Relaxed surfaces of ZrSi (Cmcm)

Miller indices refer to the conventional cell with roughly a = 3.8 Å, b = 20.8 Å, c = 3.8 Å. A slab's termination, or an adsorbate's site, needn't be the most stable one. Unless it was free, the lattice is the bulk crystal's, which may come from another functional.

A (111) slab (16 Si and 16 Zr atoms), relaxed in r2SCAN:
32
Lattice="5.3849 0 0 -1.3672 10.4962 0 0 0 24.1209" pbc="T T F"
Si 4.771 0.415 7.464
Zr 2.051 0.897 7.697
Si 2.077 3.483 7.685
Zr 4.776 3.298 8.047
Si -0.589 6 8.005
Zr 2.1 6.082 8.369
Si 2.086 9.031 8.398
Zr -0.613 8.571 8.596
Si 2.098 0.073 10.224
Zr 4.787 0.567 10.245
Zr 2.093 2.96 10.508
Si 4.791 3.146 10.655
Zr -0.566 5.806 10.834
Si 2.126 5.598 10.932
Zr 2.116 8.201 11.175
Si -0.577 8.673 11.281
Si 3.478 10.248 12.84
Zr 2.153 0.224 12.946
Si 2.143 2.827 13.188
Zr 4.835 2.619 13.287
Si -0.522 5.278 13.465
Zr 2.175 5.464 13.613
Zr -0.518 7.857 13.876
Si 2.17 8.352 13.897
Zr 3.515 10.35 15.525
Si 0.816 9.89 15.723
Zr 2.169 2.343 15.752
Si 4.858 2.425 16.116
Zr -0.507 5.126 16.074
Si 2.192 4.942 16.436
Zr 2.217 7.527 16.424
Si -0.502 8.01 16.657

A (010) slab (8 Si and 8 Zr atoms), relaxed in r2SCAN:
16
Lattice="3.778 0 0 0 3.8372 0 0 0 33.3582" pbc="T T F"
Si 0.944 0 7.366
Zr 2.833 1.919 7.856
Zr 0.944 0 10.096
Si 2.833 1.919 10.63
Si 0.944 1.919 12.335
Zr 2.833 0 12.833
Zr 0.944 1.919 15.259
Si 2.833 0 15.45
Si 0.944 1.919 17.909
Zr 2.833 0 18.099
Zr 0.944 1.919 20.525
Si 2.833 0 21.024
Si 0.944 0 22.729
Zr 2.833 1.919 23.262
Zr 0.944 0 25.502
Si 2.833 1.919 25.992

A (112) slab (28 Si and 28 Zr atoms), relaxed in r2SCAN:
56
Lattice="8.5539 0 0 -1.7213 10.444 0 0 0 26.6038" pbc="T T F"
Si 7.331 6.554 7.545
Zr -1.231 9.152 7.671
Si 7.335 0.825 8.142
Zr 7.461 3.967 8.108
Si 1.263 9.75 8.267
Si 1.39 4.15 8.599
Zr 1.21 6.848 8.714
Zr 1.256 1.542 9.068
Si 3.832 6.73 9.164
Zr 3.821 9.358 9.187
Si 3.841 1.14 9.736
Zr 3.747 4.11 9.79
Si 6.37 9.876 10.018
Zr 6.36 6.955 10.144
Si 6.346 4.293 10.401
Zr 6.385 1.687 10.633
Zr 0.369 9.45 10.908
Si 0.343 6.851 11.152
Zr 0.376 4.2 11.307
Si 0.375 1.281 11.584
Si 2.92 10.017 11.674
Zr 2.95 7.118 11.845
Si 2.902 4.469 12.223
Zr 2.925 1.852 12.358
Zr 5.474 9.566 12.56
Si 5.478 6.968 12.755
Zr 5.497 4.326 12.979
Si 5.478 1.419 13.208
Si -0.525 10.125 13.395
Zr -0.544 7.218 13.625
Si -0.525 4.576 13.849
Zr 8.033 1.978 14.044
Zr 2.028 9.692 14.246
Si 2.051 7.075 14.381
Zr 2.003 4.426 14.759
Si 2.033 1.527 14.929
Si 4.578 10.263 15.02
Zr 4.578 7.344 15.297
Si 4.61 4.693 15.451
Zr 4.584 2.094 15.695
Zr -1.432 9.857 15.971
Si 7.161 7.251 16.202
Zr 7.147 4.589 16.46
Si 7.137 1.668 16.586
Zr 1.206 7.434 16.814
Si 1.112 10.404 16.867
Zr 1.132 2.186 17.416
Si 1.121 4.814 17.44
Zr 3.698 10.002 17.535
Zr 3.744 4.696 17.89
Si 3.563 7.394 18.005
Si 3.69 1.794 18.337
Si 7.894 0.276 18.461
Zr 6.046 7.577 18.496
Zr 6.184 2.392 18.933
Si 6.176 4.99 19.059

A (112) slab (28 Si and 28 Zr atoms), relaxed in r2SCAN:
56
Lattice="8.5539 0 0 -1.7213 10.444 0 0 0 26.6827" pbc="T T F"
Si 6.427 9.918 7.515
Si 6.42 4.224 7.77
Zr 6.571 6.902 7.965
Zr 6.435 1.594 8.189
Si 0.523 6.803 8.437
Zr 0.339 9.401 8.572
Si 0.453 1.259 8.848
Zr 0.314 4.157 8.923
Si 2.934 10.028 9.139
Si 2.925 4.381 9.386
Zr 2.863 7.06 9.632
Zr 2.912 1.79 9.899
Zr 5.515 9.569 10.095
Si 5.459 6.958 10.287
Zr 5.469 4.281 10.366
Si 5.469 1.386 10.689
Si -0.519 10.143 10.955
Zr -0.506 7.194 11.154
Si -0.55 4.543 11.339
Zr 8.024 1.93 11.499
Zr 2.043 9.688 11.799
Zr 2.046 4.414 12.096
Si 2.025 7.085 12.093
Si 2.021 1.552 12.423
Si 4.604 10.268 12.595
Zr 4.617 7.363 12.846
Si 4.582 4.713 12.954
Zr 4.586 2.122 13.168
Zr -1.407 9.835 13.514
Si 7.151 7.244 13.729
Zr 7.116 4.593 13.836
Si 7.129 1.689 14.088
Si 1.158 10.405 14.259
Si 1.154 4.871 14.59
Zr 1.133 7.543 14.587
Zr 1.136 2.268 14.883
Zr 3.709 10.026 15.183
Si 3.729 7.414 15.344
Zr 3.685 4.762 15.528
Si 3.698 1.814 15.727
Si 7.985 0.127 15.993
Zr 6.264 7.675 16.317
Si 6.274 4.998 16.396
Zr 6.219 2.388 16.588
Zr 0.268 10.167 16.784
Zr 0.316 4.897 17.051
Si 0.254 7.576 17.296
Si 0.246 1.929 17.544
Si 4.448 0.254 17.834
Zr 2.865 7.799 17.76
Zr 2.84 2.556 18.11
Si 2.656 5.153 18.246
Zr 5.298 10.363 18.493
Zr 5.162 5.055 18.717
Si 5.313 7.733 18.913
Si 5.306 2.039 19.167

A (113) slab (36 Si and 36 Zr atoms), relaxed in r2SCAN:
72
Lattice="10.5849 0 0 2.0866 11.9346 0 0 0 25.0537" pbc="T T F"
Si 4.627 4.455 7.537
Si 2.458 10.926 7.511
Zr 2.07 4.843 7.708
Si 8.126 9.988 7.667
Zr 5.497 10.504 7.901
Si 10.282 3.466 7.984
Zr 7.208 4.082 8.049
Zr 10.71 9.5 8.035
Si 1.873 7.317 8.634
Si 3.898 0.937 8.654
Zr 1.27 1.263 8.753
Si 7.431 6.483 8.79
Zr 4.75 6.689 9.051
Si 11.473 11.847 9.051
Zr 6.458 0.233 9.177
Zr 9.979 5.888 9.234
Si 1.185 3.735 9.928
Zr 2.711 9.627 9.932
Zr 4.054 3.25 10.006
Si 5.277 9.121 10.054
Si 6.682 2.725 10.161
Zr 7.931 8.732 10.157
Zr 9.267 2.338 10.33
Si 10.785 8.196 10.373
Si 0.473 0.151 11.102
Zr 2.043 6.032 11.139
Zr 5.449 11.625 11.191
Zr 7.237 5.164 11.334
Si 4.6 5.553 11.376
Zr 10.636 10.659 11.532
Si 8.056 11.1 11.489
Si 10.079 4.634 11.598
Zr 1.334 2.439 12.314
Si 1.902 8.52 12.298
Si 3.888 2.008 12.466
Zr 4.788 8.003 12.467
Zr 6.492 1.556 12.586
Si 7.393 7.551 12.588
Zr 9.947 7.121 12.74
Si 9.378 1.039 12.756
Si 1.201 4.925 13.456
Zr 2.731 10.835 13.522
Si 5.311 10.394 13.564
Si 6.68 4.006 13.678
Zr 4.043 4.396 13.72
Zr 9.238 3.528 13.915
Zr 7.918 9.869 13.862
Si 10.807 9.409 13.952
Si 0.495 1.363 14.68
Zr 2.013 7.221 14.724
Zr 3.349 0.827 14.897
Si 4.598 6.834 14.893
Si 6.003 0.438 15
Zr 7.226 6.31 15.048
Si 10.095 5.824 15.126
Zr 10.655 11.867 15.122
Zr 1.301 3.672 15.819
Zr 4.823 9.326 15.877
Zr 6.53 2.87 16.003
Si 1.894 9.647 16.003
Si 3.849 3.076 16.264
Zr 10.011 8.296 16.301
Si 9.407 2.242 16.419
Si 7.382 8.622 16.4
Zr 0.57 0.06 17.019
Zr 4.072 5.477 17.005
Si 11.583 6.094 17.07
Zr 7.87 10.99 17.153
Zr 9.211 4.716 17.346
Si 5.241 11.506 17.386
Si 6.654 5.104 17.517
Si 10.909 10.568 17.542

A (113) slab (36 Si and 36 Zr atoms), relaxed in r2SCAN:
72
Lattice="10.5849 0 0 2.0866 11.9346 0 0 0 26.1925" pbc="T T F"
Si 5.981 11.66 7.484
Zr 1.328 0.112 7.671
Si 11.629 10.654 7.961
Zr 8.549 11.3 8.036
Si 1.146 2.556 8.619
Si 5.236 7.947 8.595
Zr 2.645 8.484 8.726
Si 6.696 1.749 8.875
Zr 4.002 1.978 8.987
Zr 9.243 1.122 9.246
Si 10.905 7.006 9.161
Zr 7.794 7.617 9.265
Si 4.554 4.443 9.792
Zr 1.953 4.847 9.881
Zr 5.407 10.386 9.923
Si 2.56 10.908 9.887
Si 8.052 9.985 10.192
Si 10.07 3.476 10.263
Zr 10.633 9.515 10.315
Zr 7.111 3.859 10.407
Si 1.863 7.322 11.025
Zr 1.313 1.263 11.106
Zr 4.705 6.836 11.063
Si 3.872 0.765 11.274
Zr 6.509 0.397 11.433
Si 7.336 6.329 11.429
Zr 9.929 5.904 11.529
Si 11.458 11.801 11.604
Si 1.177 3.734 12.238
Zr 4.042 3.252 12.322
Zr 2.723 9.616 12.259
Si 5.279 9.157 12.378
Zr 7.893 8.755 12.595
Si 6.652 2.757 12.72
Si 10.783 8.217 12.734
Zr 9.245 2.34 12.766
Zr 2.035 6.023 13.426
Si 0.497 0.146 13.458
Si 4.629 5.606 13.473
Zr 5.474 11.543 13.597
Si 8.087 11.141 13.814
Zr 7.238 5.112 13.871
Zr 10.644 10.682 13.933
Si 10.104 4.63 13.955
Si 1.909 8.497 14.588
Zr 1.351 2.459 14.664
Si 3.944 2.035 14.764
Zr 4.771 7.966 14.76
Si 7.409 7.599 14.919
Zr 6.576 1.527 15.13
Zr 9.968 7.101 15.087
Si 9.417 1.041 15.168
Zr 4.169 4.504 15.786
Si 1.211 4.887 15.93
Zr 2.734 10.783 15.877
Si 5.315 10.313 16
Zr 9.327 3.516 16.312
Si 10.807 9.39 16.305
Zr 7.96 9.912 16.27
Si 6.727 3.92 16.4
Zr 3.487 0.747 16.927
Zr 2.038 7.241 16.947
Si 0.375 1.357 17.031
Zr 7.279 6.385 17.205
Si 4.584 6.614 17.318
Zr 10.721 11.814 17.467
Si 6.044 0.417 17.598
Si 10.134 5.807 17.573
Zr 4.818 8.998 18.157
Si 1.738 9.644 18.232
Zr 9.952 8.251 18.521
Si 7.386 8.638 18.709
